Relaxed structures: P6/mmm ZrB2(11-20) on I41/amd BaCu2O2(001)

5 cells of ZrB2(11-20) on 3 of BaCu2O2(001), with [1-100] along [100]; the film is strained by +3.9% and −3.7% in the plane and +0.5% along its normal. The learned potential PET-MAD placed the film on the substrate, for up to three pairs of terminations. DFT then relaxed up to 6 Å on each side of the interface, with the rest of the substrate held and the rest of the film rigid, and the same atoms of each slab alone.

The interface (80 B, 24 Ba, 48 Cu, 48 O and 40 Zr atoms), relaxed in r2SCAN+rVV10:
240
Lattice="5.6927 0 0 0 17.0781 0 0 0 44.8" pbc="T T F"
O 5.657 0.018 6.689
Cu 5.679 1.821 6.718
Ba 2.846 5.625 6.652
O 5.657 5.711 6.689
Cu 5.679 7.514 6.718
Ba 2.846 11.318 6.652
O 5.657 11.404 6.689
Cu 5.679 13.207 6.718
Ba 2.846 17.01 6.652
O 2.84 2.892 7.069
O 2.84 8.584 7.069
O 2.84 14.277 7.069
Cu 1.48 2.893 8.261
Cu 4.196 2.895 8.268
Cu 1.48 8.586 8.261
Cu 4.196 8.588 8.268
Cu 1.48 14.279 8.261
Cu 4.196 14.281 8.268
Ba 5.687 0.007 9.292
O 5.687 2.953 9.329
Ba 5.687 5.7 9.292
O 5.687 8.646 9.329
Ba 5.687 11.393 9.292
O 5.687 14.338 9.329
O 2.843 0.006 9.37
O 2.843 5.698 9.37
O 2.843 11.391 9.37
Cu 2.845 1.444 10.528
Cu 2.845 4.246 10.516
Cu 2.845 7.136 10.528
Cu 2.845 9.939 10.516
Cu 2.845 12.829 10.528
Cu 2.845 15.631 10.516
O 2.846 2.846 11.729
O 2.846 8.539 11.729
O 2.846 14.232 11.729
Ba 0 2.846 11.832
Ba 0 8.539 11.832
Ba 0 14.232 11.832
O 0 0 11.936
O 0 5.693 11.936
O 0 11.385 11.936
Cu 1.423 0 13.086
Cu 4.269 0 13.086
Cu 1.423 5.693 13.086
Cu 4.269 5.693 13.086
Cu 1.423 11.385 13.086
Cu 4.269 11.385 13.086
O 2.846 0 14.235
O 2.846 5.693 14.235
O 2.846 11.385 14.235
Ba 2.846 2.846 14.339
Ba 2.846 8.539 14.339
Ba 2.846 14.232 14.339
O 0 2.846 14.443
O 0 8.539 14.443
O 0 14.232 14.443
Cu 0 1.423 15.592
Cu 0 4.269 15.592
Cu 0 7.116 15.592
Cu 0 9.962 15.592
Cu 0 12.809 15.592
Cu 0 15.655 15.592
O 0 0 16.742
O 0 5.693 16.742
O 0 11.385 16.742
Ba 2.846 0 16.846
Ba 2.846 5.693 16.846
Ba 2.846 11.385 16.846
O 2.846 2.846 16.949
O 2.846 8.539 16.949
O 2.846 14.232 16.949
Cu 1.423 2.846 18.099
Cu 4.269 2.846 18.099
Cu 1.423 8.539 18.099
Cu 4.269 8.539 18.099
Cu 1.423 14.232 18.099
Cu 4.269 14.232 18.099
O 0 2.846 19.249
O 0 8.539 19.249
O 0 14.232 19.249
Ba 0 0 19.352
Ba 0 5.693 19.352
Ba 0 11.385 19.352
O 2.846 0 19.456
O 2.846 5.693 19.456
O 2.846 11.385 19.456
Cu 2.844 1.426 20.622
Cu 2.844 4.265 20.622
Cu 2.848 7.115 20.598
Cu 2.838 9.971 20.616
Cu 2.837 12.799 20.616
Cu 2.848 15.656 20.598
O 2.848 8.533 21.745
O 5.607 11.341 21.742
O 2.847 14.239 21.745
O 2.841 2.844 21.79
O 0.004 5.618 21.947
Ba 0.012 8.559 21.906
Ba 0.01 14.199 21.901
O 0 17.071 21.929
Ba 5.684 2.843 21.98
Cu 1.518 11.389 22.547
Cu 4.113 11.39 22.721
Cu 1.435 5.817 23.032
Cu 4.271 5.818 23.038
Cu 1.426 16.96 23.026
Cu 4.269 16.96 23.029
O 2.736 11.424 23.886
O 2.852 6.118 24.101
O 2.847 16.802 24.117
Ba 2.904 8.875 24.427
Ba 2.9 13.951 24.422
Ba 2.825 2.809 24.544
O 5.664 2.84 24.744
O 0.094 9.51 24.735
O 0.09 13.297 24.731
Cu 1.015 11.406 25.045
Cu 2.811 6.154 26.048
Cu 2.81 16.649 26.06
Zr 5.663 2.86 26.704
Zr 5.675 9.612 26.727
Zr 5.673 13.196 26.726
Zr 5.659 6.233 26.973
B 1.922 11.404 26.99
Zr 5.659 16.574 26.977
B 1.908 1.165 27.128
B 3.724 1.165 27.129
B 1.909 4.562 27.119
B 3.723 4.562 27.12
B 1.913 7.887 27.107
B 3.724 7.892 27.105
B 3.669 11.404 27.106
B 1.912 14.92 27.107
B 3.724 14.915 27.105
Zr 2.817 9.661 28.528
B 0.915 11.404 28.489
B 4.725 11.404 28.491
Zr 2.817 13.146 28.528
B 0.909 1.164 28.581
B 4.724 1.164 28.582
Zr 2.818 2.865 28.578
B 0.909 4.564 28.576
B 4.724 4.564 28.577
B 0.912 7.949 28.562
B 4.722 7.951 28.566
B 0.911 14.858 28.563
B 4.722 14.856 28.568
Zr 2.817 6.251 28.666
Zr 2.817 16.555 28.671
B 1.853 11.403 30.137
B 3.78 11.403 30.15
B 1.845 1.174 30.215
B 3.788 1.173 30.215
Zr 5.663 2.865 30.201
B 1.846 4.555 30.212
B 3.788 4.556 30.213
Zr 5.664 6.268 30.202
B 1.849 7.991 30.194
B 3.789 7.988 30.195
Zr 5.662 9.691 30.155
Zr 5.662 13.115 30.155
B 1.848 14.815 30.195
B 3.789 14.818 30.196
Zr 5.664 16.538 30.205
B 0.93 11.403 31.746
B 0.933 1.163 31.785
B 4.702 1.162 31.786
Zr 2.818 2.865 31.793
B 0.932 4.566 31.784
B 4.702 4.567 31.785
Zr 2.817 6.281 31.8
B 0.931 7.995 31.773
B 4.704 7.994 31.772
Zr 2.818 9.697 31.768
B 4.704 11.403 31.752
Zr 2.818 13.109 31.768
B 0.931 14.811 31.773
B 4.704 14.811 31.773
Zr 2.817 16.525 31.802
B 1.861 1.157 33.369
B 3.775 1.156 33.369
Zr 5.664 2.864 33.369
B 1.861 4.573 33.369
B 3.775 4.572 33.369
Zr 5.664 6.28 33.369
B 1.861 7.988 33.369
B 3.775 7.987 33.369
Zr 5.664 9.695 33.369
B 1.861 11.404 33.369
B 3.775 11.403 33.369
Zr 5.664 13.111 33.369
B 1.861 14.82 33.369
B 3.775 14.819 33.369
Zr 5.664 16.527 33.369
B 0.935 1.155 34.949
B 0.935 4.571 34.949
B 0.935 7.986 34.949
B 0.935 11.402 34.949
B 0.935 14.817 34.949
B 4.701 1.156 34.95
Zr 2.817 2.864 34.972
B 4.701 4.572 34.95
Zr 2.817 6.279 34.972
B 4.701 7.987 34.95
Zr 2.817 9.695 34.972
B 4.701 11.403 34.95
Zr 2.817 13.11 34.972
B 4.701 14.819 34.95
Zr 2.817 16.526 34.972
Zr 5.664 2.862 36.55
Zr 5.664 6.278 36.55
Zr 5.664 9.694 36.55
Zr 5.664 13.109 36.55
Zr 5.664 16.525 36.55
B 1.869 1.155 36.581
B 3.767 1.155 36.58
B 1.869 4.57 36.581
B 3.767 4.571 36.58
B 1.869 7.986 36.581
B 3.767 7.986 36.58
B 1.869 11.402 36.581
B 3.767 11.402 36.58
B 1.869 14.817 36.581
B 3.767 14.818 36.58
B 0.858 1.156 38.048
B 4.779 1.154 38.049
B 0.858 4.571 38.048
B 4.779 4.57 38.049
B 0.858 7.987 38.048
B 4.779 7.985 38.049
B 0.858 11.402 38.048
B 4.779 11.401 38.049
B 0.858 14.818 38.048
B 4.779 14.817 38.049
Zr 2.821 2.862 38.179
Zr 2.821 6.278 38.179
Zr 2.821 9.693 38.179
Zr 2.821 13.109 38.179
Zr 2.821 16.524 38.179

The strained slab of P6/mmm ZrB2(11-20) alone (80 B and 40 Zr atoms), relaxed in r2SCAN+rVV10:
120
Lattice="5.6927 0 0 0 17.0781 0 0 0 25.6" pbc="T T F"
Zr 5.665 2.866 7.156
Zr 5.665 6.282 7.156
Zr 5.665 9.697 7.156
Zr 5.665 13.113 7.156
Zr 5.665 16.529 7.156
B 1.925 1.159 7.316
B 3.71 1.159 7.316
B 1.925 4.574 7.316
B 3.71 4.574 7.316
B 1.925 7.99 7.316
B 3.71 7.99 7.316
B 1.925 11.405 7.316
B 3.71 11.405 7.316
B 1.925 14.821 7.316
B 3.71 14.821 7.316
B 0.914 1.158 8.788
B 4.721 1.158 8.788
Zr 2.818 2.866 8.804
B 0.914 4.574 8.788
B 4.721 4.574 8.788
Zr 2.818 6.282 8.804
B 0.914 7.99 8.788
B 4.721 7.99 8.788
Zr 2.818 9.697 8.804
B 0.914 11.405 8.788
B 4.721 11.405 8.788
Zr 2.818 13.113 8.804
B 0.914 14.821 8.788
B 4.721 14.821 8.788
Zr 2.818 16.529 8.804
B 1.846 1.158 10.411
B 3.79 1.158 10.411
Zr 5.664 2.866 10.41
B 1.845 4.574 10.411
B 3.79 4.574 10.411
Zr 5.664 6.282 10.41
B 1.845 7.99 10.411
B 3.79 7.99 10.411
Zr 5.664 9.697 10.41
B 1.845 11.405 10.411
B 3.79 11.405 10.411
Zr 5.664 13.113 10.41
B 1.845 14.821 10.411
B 3.79 14.821 10.411
Zr 5.664 16.529 10.41
B 0.936 1.158 12
B 4.7 1.158 12
Zr 2.818 2.866 12.009
B 0.936 4.574 12
B 4.7 4.574 12
Zr 2.818 6.282 12.009
B 0.936 7.99 12
B 4.7 7.989 12
Zr 2.818 9.697 12.009
B 0.936 11.405 12
B 4.7 11.405 12
Zr 2.818 13.113 12.009
B 0.936 14.821 12
B 4.7 14.821 12
Zr 2.818 16.529 12.009
B 1.861 1.159 13.593
B 3.775 1.158 13.593
Zr 5.664 2.866 13.593
B 1.861 4.575 13.593
B 3.775 4.574 13.593
Zr 5.664 6.282 13.593
B 1.861 7.99 13.593
B 3.775 7.989 13.593
Zr 5.664 9.697 13.593
B 1.861 11.406 13.593
B 3.775 11.405 13.593
Zr 5.664 13.113 13.593
B 1.861 14.822 13.593
B 3.775 14.82 13.593
Zr 5.664 16.529 13.593
B 0.935 1.157 15.173
B 4.702 1.158 15.175
Zr 2.817 2.865 15.196
B 0.935 4.572 15.173
B 4.702 4.574 15.175
Zr 2.817 6.281 15.196
B 0.935 7.988 15.173
B 4.702 7.989 15.175
Zr 2.817 9.697 15.196
B 0.935 11.404 15.173
B 4.702 11.405 15.175
Zr 2.817 13.112 15.196
B 0.935 14.819 15.173
B 4.702 14.821 15.175
Zr 2.817 16.528 15.196
B 1.869 1.157 16.806
B 3.768 1.157 16.804
Zr 5.664 2.864 16.774
B 1.869 4.572 16.806
B 3.768 4.573 16.804
Zr 5.664 6.28 16.774
B 1.869 7.988 16.806
B 3.768 7.988 16.804
Zr 5.664 9.695 16.774
B 1.869 11.403 16.806
B 3.768 11.404 16.804
Zr 5.664 13.111 16.774
B 1.869 14.819 16.806
B 3.768 14.819 16.804
Zr 5.664 16.527 16.774
B 0.859 1.157 18.272
B 4.779 1.156 18.273
B 0.859 4.573 18.272
B 4.779 4.572 18.273
B 0.859 7.989 18.272
B 4.779 7.987 18.273
B 0.859 11.404 18.272
B 4.779 11.403 18.273
B 0.859 14.82 18.272
B 4.779 14.819 18.273
Zr 2.821 2.864 18.403
Zr 2.821 6.279 18.403
Zr 2.821 9.695 18.403
Zr 2.821 13.111 18.403
Zr 2.821 16.526 18.403
